Relaxed surfaces of SnAs2Zn2Se (I-4m2)

Miller indices refer to the conventional cell with roughly a = 4.1 Å, c = 17.3 Å. A slab's termination, or an adsorbate's site, needn't be the most stable one. Unless it was free, the lattice is the bulk crystal's, which may come from another functional.

A (001) slab (8 As, 4 Se, 4 Sn and 8 Zn atoms), relaxed in r2SCAN with the first 12 atoms held:
24
Lattice="5.8362 0 0 0 5.8362 0 0 0 31.5087" pbc="T T F"
Sn 0 0 12.843
Sn 2.918 2.918 12.843
As 1.459 1.459 14.45
As 4.377 4.377 14.45
Zn 2.918 0 15.754
Zn 0 2.918 15.754
Se 4.377 1.459 17.15
Se 1.459 4.377 17.15
Zn 0 0 18.545
Zn 2.918 2.918 18.545
As 1.459 1.459 19.849
As 4.377 4.377 19.849
Zn 0 0 8.34
Se 1.59 1.59 8.463
Se 4.246 4.246 8.463
Zn 2.918 0 9.911
Zn 0 2.918 9.911
As 4.38 1.456 11.236
As 1.456 4.38 11.236
Sn 2.918 0 21.468
Sn 0 2.918 21.468
As 4.554 1.282 23.137
As 1.282 4.554 23.137
Zn 2.918 2.918 23.302

A (116) slab (12 As, 6 Se, 6 Sn and 12 Zn atoms), relaxed in r2SCAN:
36
Lattice="5.8362 0 0 0 12.2819 0 0 0 24.7585" pbc="T T F"
As 1.38 4.032 6.994
As 1.34 12.071 6.97
Se 1.503 7.967 7.193
Sn 2.604 1.949 7.706
Zn 2.529 10.084 7.7
Zn 2.644 5.912 7.801
Zn 0.195 3.923 9.168
Zn 0.1 7.949 9.185
As 4.432 9.897 9.178
Se 4.514 5.911 9.34
Sn 0.041 12.073 9.268
As 4.491 2.001 9.473
As 1.531 7.841 11.2
Se 1.539 3.865 11.316
Zn 2.999 1.853 11.443
Zn 3.01 5.885 11.356
Sn 3.004 10.003 11.382
As 1.53 12.169 11.442
Zn 0.081 3.793 13.316
As 4.448 5.759 13.316
Se 4.458 1.781 13.442
Sn 0.085 7.925 13.376
Zn 0.092 12.043 13.402
As 4.449 10.087 13.558
As 1.572 3.645 15.286
Se 1.596 12.017 15.419
Sn 2.959 5.855 15.49
Zn 3.113 1.723 15.591
As 1.514 8.031 15.581
Zn 3.018 9.979 15.574
Zn 5.562 12.016 16.958
Sn 5.522 3.697 17.053
Zn 5.447 7.844 17.058
Se 4.421 9.961 17.566
As 4.298 1.614 17.765
As 4.258 5.857 17.789

A (001) slab (4 As, 2 Se, 2 Sn and 4 Zn atoms), relaxed in r2SCAN with the first 5 atoms held:
12
Lattice="4.1268 0 0 0 4.1268 0 0 0 30.2045" pbc="T T F"
Sn 0 0 12.843
As 0 2.063 14.45
Zn 2.063 2.063 15.754
Se 2.063 0 17.15
Zn 0 0 18.545
Zn 0 0 7.134
Se 0 2.063 8.464
Zn 2.063 2.063 9.939
As 2.063 0 11.212
As 0 2.063 19.826
Sn 2.063 2.063 21.474
As 2.063 0 23.1

A (101) slab (8 As, 4 Se, 4 Sn and 8 Zn atoms), relaxed in r2SCAN with the first 10 atoms held:
24
Lattice="4.1268 0 0 -2.0634 8.858 0 0 0 29.3793" pbc="T T F"
As 2.063 5.853 11.457
Zn 2.063 1.39 12.51
Se 0 2.747 12.835
Sn 2.063 6.935 13.838
As 0 8.499 14.213
Zn 0 3.623 15.167
As 2.063 4.891 15.47
Zn 2.063 0.428 16.523
Se 0 1.785 16.848
Sn 2.063 5.974 17.851
As 2.063 7.095 7.22
Zn 0 5.95 7.631
Se 0 3.722 8.789
Zn 2.063 2.493 9.008
Sn 2.063 7.821 9.673
As 2.063 0.48 10.245
Zn 0 4.603 11.204
As 0 7.537 18.277
Zn 0 2.529 19.25
As 2.063 3.874 19.459
Zn 0 8.425 20.6
Se 0 0.846 20.984
Sn 2.063 5.465 21.48
As 0 6.61 22.503

A (114) slab (20 As, 10 Se, 10 Sn and 20 Zn atoms), relaxed in r2SCAN:
60
Lattice="5.8362 0 0 0 20.8104 0 0 0 26.3593" pbc="T T F"
Sn 0.58 20.232 6.797
As 4.234 18.763 7.215
As 2.235 9.183 7.911
Se 4.177 14.695 8.069
Zn 5.331 16.83 8.249
Se 1.545 4.675 8.341
Zn 2.691 6.843 8.574
Zn 5.189 12.749 8.995
As 1.456 0.589 9.098
Zn 2.661 2.73 9.206
As 4.035 10.515 9.162
Sn 3.009 19.277 9.46
Sn 0.214 8.896 9.721
As 1.44 17.096 9.701
As 4.592 6.707 10.042
Zn 2.764 15.058 10.06
Zn 0.151 4.761 10.389
Se 1.323 12.982 10.488
Se 4.481 2.795 10.807
Zn 0.093 0.747 11.125
Zn 2.916 11.055 11.262
As 4.443 19.684 11.618
Sn 0.031 17.495 11.867
As 1.447 9.288 11.978
As 4.309 15.367 12.015
Sn 3.022 7.195 12.129
As 1.538 5.035 12.389
Zn 5.781 13.489 12.499
Zn 2.973 3.098 12.824
Se 1.509 1.111 13.18
Se 4.4 11.516 13.18
Zn 2.973 19.934 13.535
Zn 5.781 9.543 13.86
As 1.538 17.997 13.97
Sn 3.022 15.837 14.23
As 4.309 7.665 14.345
As 1.447 13.743 14.381
Sn 0.031 5.537 14.493
As 4.443 3.348 14.741
Zn 2.916 11.977 15.097
Zn 0.093 1.475 15.234
Se 4.481 20.237 15.553
Se 1.323 10.05 15.871
Zn 0.151 18.271 15.971
Zn 2.764 7.974 16.299
As 4.592 16.325 16.317
Sn 0.214 14.136 16.638
As 1.44 5.936 16.658
Sn 3.009 3.755 16.9
As 4.035 12.517 17.197
Zn 2.661 20.302 17.153
As 1.456 1.633 17.261
Zn 5.189 10.283 17.364
Zn 2.691 16.189 17.785
Se 1.545 18.356 18.018
Zn 5.331 6.202 18.11
Se 4.177 8.337 18.29
As 2.235 13.849 18.449
As 4.234 4.269 19.145
Sn 0.58 2.8 19.563
